Relaxed crystal structures

AgTaSb2Te6 (P63/mcm), relaxed in r2SCAN+rVV10:
{"group": "P6_3/mcm", "cell": {"a": 7.228, "c": 13.102}, "sites": [["Ag", "2a", 0, 0, 0.25], ["Ta", "2b", 0, 0, 0], ["Sb", "4c", "1/3", "2/3", 0.25], ["Te", "12k", 0.3362, 0, 0.1014]]}

AgTaSb2Te6 (P-3m1), relaxed in r2SCAN+rVV10:
{"group": "P-3m1", "cell": {"a": 4.063, "c": 20.833}, "sites": [["Ta", "1a", 0, 0, 0], ["Ag", "1b", 0, 0, 0.5], ["Te", "2d", "1/3", "2/3", 0.0783], ["Te", "2c", 0, 0, 0.2355], ["Sb", "2d", "2/3", "1/3", 0.3219], ["Te", "2d", "1/3", "2/3", 0.4168]]}

AgTaSb2Te6 (P21/m), relaxed in r2SCAN+rVV10:
{"group": "P2_1/m", "cell": {"a": 15.018, "b": 4.031, "c": 10.815, "beta": 114.76}, "sites": [["Ta", "2e", 0.0086, 0.25, 0.1405], ["Ag", "2e", 0.2947, 0.75, 0.2359], ["Sb", "2e", 0.5304, 0.25, 0.202], ["Sb", "2e", 0.769, 0.75, 0.2017], ["Te", "2e", 0.1288, 0.25, 0.0059], ["Te", "2e", 0.3748, 0.75, 0.0196], ["Te", "2e", 0.1315, 0.75, 0.3099], ["Te", "2e", 0.4256, 0.25, 0.3798], ["Te", "2e", 0.677, 0.75, 0.3836], ["Te", "2e", 0.922, 0.25, 0.3333]]}

AgTaSb2Te6 (P3), relaxed in r2SCAN+rVV10:
{"group": "P3", "cell": {"a": 7.44, "c": 24.882}, "sites": [["Ta", "1a", 0, 0, 0], ["Ta", "3d", 0.5286, 0.0587, -0.0004], ["Te", "1c", "2/3", "1/3", 0.0863], ["Te", "3d", 0.1724, 0.3419, 0.0665], ["Te", "1b", "1/3", "2/3", 0.9425], ["Te", "3d", 0.3268, 0.164, 0.9235], ["Ag", "1b", "1/3", "2/3", 0.1589], ["Te", "3d", 0.3367, -0.0012, 0.2206], ["Sb", "3d", 0.6618, -0.0041, 0.2897], ["Te", "1a", 0, 0, 0.369], ["Te", "1b", "1/3", "2/3", 0.3648], ["Te", "1c", "2/3", "1/3", 0.3656], ["Ag", "3d", 0.3346, 0.0013, 0.4266], ["Te", "3d", 0.6504, -0.0021, 0.4962], ["Te", "1a", 0, 0, 0.5694], ["Sb", "1b", "1/3", "2/3", 0.5702], ["Sb", "1c", "2/3", "1/3", 0.5693], ["Te", "3d", 0.3386, 0.0011, 0.6474], ["Sb", "3d", 0.6627, -0.0026, 0.7268], ["Te", "1a", 0, 0, 0.7949], ["Te", "1b", "1/3", "2/3", 0.7962], ["Te", "1c", "2/3", "1/3", 0.7939]]}

AgTaSb2Te6 (P1), relaxed in r2SCAN+rVV10:
{"group": "P1", "cell": {"a": 7.513, "b": 7.515, "c": 24.691, "alpha": 94.16, "beta": 86.2, "gamma": 121.71}, "sites": [["Ta", "1a", 0, 0, 0], ["Ta", "1a", 0.4301, 0.0586, 0.0039], ["Ta", "1a", 0.9357, 0.5691, 0.0042], ["Ta", "1a", 0.5021, 0.4998, -0.0018], ["Te", "1a", 0.6244, 0.3723, 0.0847], ["Te", "1a", 0.1195, 0.3819, 0.0585], ["Te", "1a", 0.6235, 0.8854, 0.061], ["Te", "1a", 0.1216, 0.8796, 0.0865], ["Te", "1a", 0.3122, 0.6826, 0.9429], ["Te", "1a", 0.3098, 0.1831, 0.9182], ["Te", "1a", 0.8133, 0.1848, 0.9425], ["Te", "1a", 0.8119, 0.6888, 0.9182], ["Ag", "1a", 0.4071, 0.5932, 0.1436], ["Te", "1a", 0.3975, -0.0379, 0.2158], ["Te", "1a", 0.0598, 0.3041, 0.2106], ["Te", "1a", 0.7172, 0.6453, 0.2173], ["Te", "1a", 0.715, -0.0226, 0.2876], ["Sb", "1a", 0.056, 0.6379, 0.2839], ["Sb", "1a", 0.3774, 0.3055, 0.2837], ["Te", "1a", 0.0252, -0.0198, 0.3634], ["Te", "1a", 0.3492, 0.6406, 0.3641], ["Te", "1a", 0.6883, 0.3176, 0.3629], ["Ag", "1a", 0.3539, -0.0111, 0.4235], ["Ag", "1a", 0.0127, 0.3179, 0.424], ["Ag", "1a", 0.6845, 0.657, 0.424], ["Te", "1a", 0.6826, 0.001, 0.4964], ["Te", "1a", 0.0182, 0.6692, 0.4957], ["Te", "1a", 0.3513, 0.3359, 0.4959], ["Sb", "1a", -0.0019, 0.008, 0.5691], ["Sb", "1a", 0.3316, 0.6761, 0.5696], ["Sb", "1a", 0.6642, 0.3433, 0.5685], ["Te", "1a", 0.3237, 0.0217, 0.6444], ["Te", "1a", -0.0108, 0.3523, 0.6458], ["Te", "1a", 0.6569, 0.6852, 0.6446], ["Sb", "1a", 0.637, 0.0242, 0.7277], ["Sb", "1a", -0.0247, 0.6944, 0.728], ["Sb", "1a", 0.3013, 0.3598, 0.7285], ["Te", "1a", -0.0406, 0.0384, 0.7962], ["Te", "1a", 0.2953, 0.7051, 0.7981], ["Te", "1a", 0.6334, 0.3681, 0.7941]]}

AgTaSb2Te6 (P-3), relaxed in r2SCAN+rVV10:
{"group": "P-3", "cell": {"a": 7.366, "c": 50.69}, "sites": [["Ta", "2c", 0, 0, 0.0694], ["Ta", "6g", 0.528, 0.0564, 0.0684], ["Te", "2d", "2/3", "1/3", 0.0262], ["Te", "6g", 0.1687, 0.3373, 0.0356], ["Te", "2d", "1/3", "2/3", 0.0968], ["Te", "6g", 0.3294, 0.165, 0.1066], ["Te", "2c", 0, 0, 0.1705], ["Te", "2d", "1/3", "2/3", 0.1677], ["Te", "2d", "2/3", "1/3", 0.1696], ["Sb", "6g", 0.6592, -0.0027, 0.2036], ["Te", "6g", 0.324, 0.0033, 0.2415], ["Ag", "2c", 0, 0, 0.2804], ["Sb", "2d", "1/3", "2/3", 0.2814], ["Sb", "2d", "2/3", "1/3", 0.2813], ["Te", "6g", 0.6677, -0.0009, 0.3122], ["Te", "6g", 0.3339, 0.0004, 0.3666], ["Sb", "2c", 0, 0, 0.4016], ["Sb", "2d", "1/3", "2/3", 0.3997], ["Sb", "2d", "2/3", "1/3", 0.3998], ["Te", "6g", 0.6789, -0.0004, 0.4391], ["Ag", "6g", 0.3332, 0.0002, 0.4687], ["Te", "2d", "1/3", "2/3", 0.5]]}

AgTaSb2Te6 (P-1), relaxed in r2SCAN+rVV10:
{"group": "P-1", "cell": {"a": 7.55, "b": 7.564, "c": 48.491, "alpha": 91.33, "beta": 88.06, "gamma": 122.3}, "sites": [["Ta", "2i", 0.0406, 0.9459, 0.0678], ["Ta", "2i", 0.4695, 0.0055, 0.0703], ["Ta", "2i", 0.9789, 0.5191, 0.0703], ["Ta", "2i", 0.5426, 0.4499, 0.0672], ["Te", "2i", 0.6677, 0.3094, 0.1112], ["Te", "2i", 0.1606, 0.3205, 0.0976], ["Te", "2i", 0.6666, 0.8258, 0.0992], ["Te", "2i", 0.1642, 0.8164, 0.1122], ["Te", "2i", 0.3521, 0.6408, 0.0391], ["Te", "2i", 0.3519, 0.1441, 0.0267], ["Te", "2i", 0.852, 0.1414, 0.04], ["Te", "2i", 0.851, 0.6451, 0.0265], ["Ag", "2i", 0.4556, 0.513, 0.1402], ["Te", "2i", 0.4506, 0.8898, 0.1778], ["Te", "2i", 0.1084, 0.2303, 0.1752], ["Te", "2i", 0.768, 0.5713, 0.1781], ["Te", "2i", 0.766, 0.8813, 0.2142], ["Sb", "2i", 0.1091, 0.5444, 0.212], ["Sb", "2i", 0.4301, 0.21, 0.2121], ["Te", "2i", 0.0791, 0.8843, 0.2528], ["Te", "2i", 0.4017, 0.5425, 0.253], ["Te", "2i", 0.742, 0.2206, 0.2521], ["Ag", "2i", 0.4077, 0.8727, 0.2829], ["Ag", "2i", 0.0645, 0.2008, 0.2832], ["Ag", "2i", 0.7372, 0.5392, 0.2832], ["Te", "2i", 0.7348, 0.8522, 0.32], ["Te", "2i", 0.0683, 0.5192, 0.3197], ["Te", "2i", 0.4027, 0.1846, 0.3197], ["Sb", "2i", 0.0524, 0.8621, 0.3567], ["Sb", "2i", 0.3844, 0.5286, 0.3568], ["Sb", "2i", 0.7182, 0.1963, 0.3566], ["Te", "2i", 0.3734, 0.8472, 0.3954], ["Te", "2i", 0.0395, 0.1819, 0.3958], ["Te", "2i", 0.7061, 0.5152, 0.3956], ["Sb", "2i", 0.6935, 0.843, 0.4369], ["Sb", "2i", 0.0257, 0.5081, 0.4365], ["Sb", "2i", 0.3584, 0.1756, 0.4367], ["Te", "2i", 0.0111, 0.8424, 0.4714], ["Te", "2i", 0.3445, 0.5073, 0.4712], ["Te", "2i", 0.678, 0.1758, 0.4713]]}

AgTaSb2Te6 (Cm), relaxed in r2SCAN+rVV10:
{"group": "Cm", "cell": {"a": 7.056, "b": 12.258, "c": 20.601, "beta": 90.44}, "sites": [["Ag", "2a", 0, 0, 0], ["Ag", "4b", 0.0003, 0.3334, 0], ["Ta", "2a", 0.9432, 0, 0.5003], ["Ta", "4b", 0.0276, 0.3735, 0.502], ["Sb", "2a", 0.3377, 0, 0.1793], ["Sb", "2a", 0.6637, 0, 0.8214], ["Sb", "4b", 0.1638, 0.1665, 0.8204], ["Sb", "4b", 0.3359, 0.3339, 0.1794], ["Te", "2a", 0.0101, 0, 0.2663], ["Te", "2a", 0.3152, 0, 0.5834], ["Te", "2a", 0.3315, 0, 0.9169], ["Te", "2a", 0.6684, 0, 0.0823], ["Te", "2a", 0.6758, 0, 0.4032], ["Te", "2a", 0.9927, 0, 0.7335], ["Te", "4b", 0.0021, 0.3309, 0.2663], ["Te", "4b", 0.1679, 0.1668, 0.0838], ["Te", "4b", 0.1719, 0.1668, 0.4344], ["Te", "4b", 0.3326, 0.3329, 0.9163], ["Te", "4b", 0.3467, 0.3219, 0.5742], ["Te", "4b", 0.4969, 0.1667, 0.7336]]}

AgTaSb2Te6 (P1), relaxed in r2SCAN+rVV10:
{"group": "P1", "cell": {"a": 7.383, "b": 7.409, "c": 25.187, "alpha": 89.82, "beta": 87.37, "gamma": 119.86}, "sites": [["Ta", "1a", 0, 0, 0], ["Ta", "1a", 0.5313, 0.054, -0.001], ["Ta", "1a", 0.9522, 0.4328, 0.0009], ["Ta", "1a", 0.4906, 0.4363, 0.0025], ["Te", "1a", 0.6563, 0.3253, 0.0835], ["Te", "1a", 0.1431, 0.302, 0.074], ["Te", "1a", 0.6336, 0.8038, 0.0659], ["Te", "1a", 0.154, 0.8015, 0.0618], ["Te", "1a", 0.3454, 0.6661, 0.943], ["Te", "1a", 0.3352, 0.1534, 0.9226], ["Te", "1a", 0.8465, 0.1503, 0.9213], ["Te", "1a", 0.84, 0.6541, 0.9317], ["Ag", "1a", 0.4983, 0.7803, 0.1758], ["Te", "1a", 1.0047, 0.4527, 0.2181], ["Te", "1a", 0.755, 1.0319, 0.2592], ["Te", "1a", 0.4386, 0.4043, 0.233], ["Te", "1a", 0.2598, 1.0163, 0.1757], ["Ag", "1a", 0.2804, 0.825, 0.2724], ["Ag", "1a", 0.8481, 0.7304, 0.2142], ["Te", "1a", 0.1111, -0.0073, 0.3561], ["Te", "1a", 0.4328, 0.6714, 0.359], ["Te", "1a", 0.7648, 0.3388, 0.3604], ["Sb", "1a", 0.4256, -0.0013, 0.4261], ["Sb", "1a", 0.0899, 0.3351, 0.4271], ["Sb", "1a", 0.7642, 0.6616, 0.4266], ["Te", "1a", 0.7468, -0.0146, 0.5094], ["Te", "1a", 0.0701, 0.6489, 0.5065], ["Te", "1a", 0.4001, 0.316, 0.5075], ["Ag", "1a", 0.0641, -0.0224, 0.5772], ["Sb", "1a", 0.3955, 0.644, 0.5793], ["Sb", "1a", 0.7239, 0.3054, 0.5782], ["Te", "1a", 0.3667, -0.0303, 0.6489], ["Te", "1a", 0.0394, 0.2949, 0.6494], ["Te", "1a", 0.7179, 0.6449, 0.6489], ["Sb", "1a", 0.6895, -0.0434, 0.7304], ["Sb", "1a", 0.0286, 0.6226, 0.7297], ["Sb", "1a", 0.3619, 0.2982, 0.7297], ["Te", "1a", 0.0125, -0.0467, 0.7957], ["Te", "1a", 0.3412, 0.6166, 0.7992], ["Te", "1a", 0.6773, 0.2891, 0.7963]]}

AgTaSb2Te6 (P-1), relaxed in r2SCAN+rVV10:
{"group": "P-1", "cell": {"a": 7.334, "b": 7.371, "c": 50.695, "alpha": 90.56, "beta": 90.2, "gamma": 119.84}, "sites": [["Ta", "2i", 0.0005, -0.0021, 0.0687], ["Ta", "2i", 0.5335, 0.0654, 0.0691], ["Ta", "2i", 0.9579, 0.4502, 0.0675], ["Ta", "2i", 0.4963, 0.4502, 0.0675], ["Te", "2i", 0.6707, 0.3395, 0.0268], ["Te", "2i", 0.1591, 0.3164, 0.0322], ["Te", "2i", 0.6526, 0.821, 0.0362], ["Te", "2i", 0.1702, 0.8212, 0.0361], ["Te", "2i", 0.3387, 0.6726, 0.0968], ["Te", "2i", 0.3256, 0.1596, 0.1072], ["Te", "2i", 0.838, 0.1589, 0.1072], ["Te", "2i", 0.8326, 0.6596, 0.1034], ["Te", "2i", -0.0174, -0.039, 0.17], ["Te", "2i", 0.314, 0.6295, 0.1675], ["Te", "2i", 0.65, 0.3003, 0.1692], ["Sb", "2i", 0.6447, 0.9654, 0.2032], ["Sb", "2i", -0.0133, 0.6296, 0.2034], ["Sb", "2i", 0.322, 0.3078, 0.2032], ["Te", "2i", 0.3107, -0.0253, 0.2412], ["Te", "2i", 0.9828, 0.2917, 0.2413], ["Te", "2i", 0.6643, 0.6477, 0.241], ["Ag", "2i", -0.0114, -0.0229, 0.28], ["Sb", "2i", 0.3216, 0.6436, 0.2811], ["Sb", "2i", 0.655, 0.31, 0.2811], ["Te", "2i", 0.6581, -0.0207, 0.312], ["Te", "2i", -0.0093, 0.6491, 0.312], ["Te", "2i", 0.3216, 0.3127, 0.3121], ["Te", "2i", 0.3267, -0.0136, 0.3664], ["Te", "2i", -0.0074, 0.3195, 0.3664], ["Te", "2i", 0.6594, 0.652, 0.3664], ["Sb", "2i", -0.0056, -0.0104, 0.4015], ["Sb", "2i", 0.3281, 0.6562, 0.3996], ["Sb", "2i", 0.6612, 0.3224, 0.3997], ["Te", "2i", 0.6757, -0.0067, 0.439], ["Te", "2i", -0.0026, 0.6728, 0.439], ["Te", "2i", 0.3179, 0.3148, 0.439], ["Ag", "2i", 0.3306, -0.0031, 0.4686], ["Ag", "2i", -0.0016, 0.3297, 0.4687], ["Ag", "2i", 0.6655, 0.6637, 0.4687], ["Te", "2i", 0.3341, 0.6677, 0.5]]}

AgTaSb2Te6 (P-3), relaxed in r2SCAN+rVV10:
{"group": "P-3", "cell": {"a": 7.476, "c": 50.201}, "sites": [["Ta", "2c", 0, 0, 0.0691], ["Ta", "6g", 0.5258, 0.0542, 0.0675], ["Te", "2d", "2/3", "1/3", 0.0257], ["Te", "6g", 0.1684, 0.3355, 0.0354], ["Te", "2d", "1/3", "2/3", 0.0979], ["Te", "6g", 0.3334, 0.1701, 0.1059], ["Ag", "2d", "2/3", "1/3", 0.1489], ["Te", "6g", 0.3387, 0.0019, 0.1806], ["Sb", "6g", 0.6663, 0.0032, 0.2148], ["Te", "2c", 0, 0, 0.2536], ["Te", "2d", "1/3", "2/3", 0.2533], ["Te", "2d", "2/3", "1/3", 0.2533], ["Sb", "6g", 0.3318, -0.0006, 0.2926], ["Te", "6g", 0.6664, -0.0001, 0.3262], ["Te", "6g", 0.3469, 0.0001, 0.3851], ["Te", "2c", 0, 0, 0.4167], ["Sb", "2d", "1/3", "2/3", 0.4182], ["Sb", "2d", "2/3", "1/3", 0.4183], ["Te", "6g", 0.6702, -0.0001, 0.4577], ["Ag", "6g", 0.3355, 0.0001, 0.4848]]}

AgTaSb2Te6 (P-1), no spin, relaxed in r2SCAN+rVV10:
{"group": "P-1", "cell": {"a": 7.517, "b": 7.5, "c": 49.07, "alpha": 90.72, "beta": 88.22, "gamma": 121.6}, "sites": [["Ta", "2i", 0.0445, 0.9433, 0.0672], ["Ta", "2i", 0.4693, 0.0006, 0.0697], ["Ta", "2i", 0.9797, 0.5148, 0.0699], ["Ta", "2i", 0.5402, 0.4414, 0.0665], ["Te", "2i", 0.6672, 0.3011, 0.1102], ["Te", "2i", 0.1625, 0.314, 0.0962], ["Te", "2i", 0.669, 0.8203, 0.098], ["Te", "2i", 0.1642, 0.8074, 0.1113], ["Te", "2i", 0.3521, 0.6379, 0.0388], ["Te", "2i", 0.3532, 0.1421, 0.0262], ["Te", "2i", 0.8526, 0.1393, 0.0397], ["Te", "2i", 0.852, 0.6441, 0.0265], ["Ag", "2i", 0.4698, 0.5175, 0.1383], ["Te", "2i", 0.4456, 0.8788, 0.1781], ["Te", "2i", 0.1418, 0.2491, 0.1722], ["Te", "2i", 0.7697, 0.5504, 0.1794], ["Te", "2i", 0.7731, 0.8781, 0.2147], ["Sb", "2i", 0.1136, 0.5415, 0.2112], ["Sb", "2i", 0.428, 0.2026, 0.2105], ["Te", "2i", 0.0525, 0.8464, 0.2545], ["Te", "2i", 0.3857, 0.5067, 0.2549], ["Te", "2i", 0.7402, 0.1917, 0.2518], ["Sb", "2i", 0.407, 0.8513, 0.2853], ["Ag", "2i", 0.0576, 0.1866, 0.2869], ["Ag", "2i", 0.7229, 0.5121, 0.2865], ["Te", "2i", 0.728, 0.8666, 0.3228], ["Te", "2i", 0.0466, 0.5226, 0.3244], ["Te", "2i", 0.3927, 0.2013, 0.3225], ["Ag", "2i", 0.047, 0.8489, 0.3587], ["Sb", "2i", 0.3661, 0.5162, 0.359], ["Sb", "2i", 0.6999, 0.1816, 0.3587], ["Te", "2i", 0.3581, 0.8451, 0.3959], ["Te", "2i", 0.0304, 0.1691, 0.3942], ["Te", "2i", 0.7032, 0.5231, 0.3962], ["Sb", "2i", 0.6782, 0.8381, 0.4359], ["Sb", "2i", 0.0118, 0.5053, 0.436], ["Sb", "2i", 0.3534, 0.1793, 0.4356], ["Te", "2i", 0.0078, 0.8354, 0.4703], ["Te", "2i", 0.34, 0.5025, 0.4701], ["Te", "2i", 0.6711, 0.1723, 0.4703]]}

AgTaSb2Te6 (P-1), relaxed in r2SCAN+rVV10:
{"group": "P-1", "cell": {"a": 7.501, "b": 7.547, "c": 50.268, "alpha": 87.8, "beta": 89.09, "gamma": 122.24}, "sites": [["Ta", "2i", 0.0291, 0.915, 0.0655], ["Ta", "2i", 0.4614, 0.9702, 0.068], ["Ta", "2i", 0.9731, 0.4855, 0.068], ["Ta", "2i", 0.5298, 0.4209, 0.0653], ["Te", "2i", 0.6505, 0.263, 0.1069], ["Te", "2i", 0.1499, 0.273, 0.095], ["Te", "2i", 0.6497, 0.7718, 0.0964], ["Te", "2i", 0.1495, 0.764, 0.1083], ["Te", "2i", 0.3468, 0.6226, 0.0376], ["Te", "2i", 0.3486, 0.1301, 0.026], ["Te", "2i", 0.847, 0.123, 0.0384], ["Te", "2i", 0.8487, 0.6318, 0.0258], ["Te", "2i", 0.4628, 0.9162, 0.1695], ["Te", "2i", 0.1201, 0.2693, 0.1689], ["Te", "2i", 0.7873, 0.5912, 0.1698], ["Sb", "2i", 0.7624, 0.9131, 0.2041], ["Sb", "2i", 0.1145, 0.5796, 0.2015], ["Sb", "2i", 0.4432, 0.2609, 0.2032], ["Te", "2i", 0.074, 0.886, 0.249], ["Te", "2i", 0.4247, 0.5448, 0.2413], ["Te", "2i", 0.7567, 0.2213, 0.2418], ["Sb", "2i", 0.4113, 0.8925, 0.2756], ["Ag", "2i", 0.0648, 0.2171, 0.2761], ["Ag", "2i", 0.7344, 0.5371, 0.2763], ["Te", "2i", 0.7413, 0.8792, 0.3202], ["Te", "2i", 0.0615, 0.5155, 0.3127], ["Te", "2i", 0.4138, 0.1989, 0.3086], ["Ag", "2i", 0.0422, 0.836, 0.3474], ["Te", "2i", 0.3607, 0.518, 0.3492], ["Sb", "2i", 0.6918, 0.1849, 0.3489], ["Te", "2i", 0.3292, 0.8742, 0.3853], ["Te", "2i", 0.0052, 0.1925, 0.3901], ["Te", "2i", 0.699, 0.5423, 0.3912], ["Ag", "2i", 0.6887, 0.823, 0.4269], ["Sb", "2i", -0.0057, 0.4817, 0.4255], ["Sb", "2i", 0.3466, 0.1779, 0.4211], ["Te", "2i", -0.0026, 0.8313, 0.4666], ["Te", "2i", 0.3399, 0.4987, 0.4626], ["Te", "2i", 0.6419, 0.1296, 0.4558], ["Sb", "2i", 0.3168, 0.1731, 0.4976]]}

AgTaSb2Te6 (P-1), relaxed in r2SCAN+rVV10:
{"group": "P-1", "cell": {"a": 8.347, "b": 9.405, "c": 16.224, "alpha": 103.24, "beta": 90.53, "gamma": 104.76}, "sites": [["Ag", "2i", 0.0034, 0.5004, 0.3697], ["Ag", "2i", 0.3432, 0.8424, 0.5614], ["Ta", "2i", 0.1228, 0.1243, 0.9683], ["Ta", "2i", 0.1431, 0.1388, 0.1713], ["Sb", "2i", 0.1713, 0.1652, 0.4532], ["Sb", "2i", 0.1734, 0.1735, 0.7117], ["Sb", "2i", 0.4899, 0.4848, 0.3629], ["Sb", "2i", 0.4946, 0.4828, 0.885], ["Te", "2i", 0.0682, 0.8352, 0.685], ["Te", "2i", 0.0877, 0.8357, 0.1572], ["Te", "2i", 0.1011, 0.8334, 0.4202], ["Te", "2i", 0.1132, 0.8181, 0.9177], ["Te", "2i", 0.2154, 0.4558, 0.9957], ["Te", "2i", 0.2302, 0.4666, 0.2359], ["Te", "2i", 0.2419, 0.5177, 0.5048], ["Te", "2i", 0.248, 0.5116, 0.7548], ["Te", "2i", 0.3912, 0.1536, 0.8514], ["Te", "2i", 0.3938, 0.1561, 0.3097], ["Te", "2i", 0.4058, 0.1604, 0.0757], ["Te", "2i", 0.4351, 0.1643, 0.5894]]}
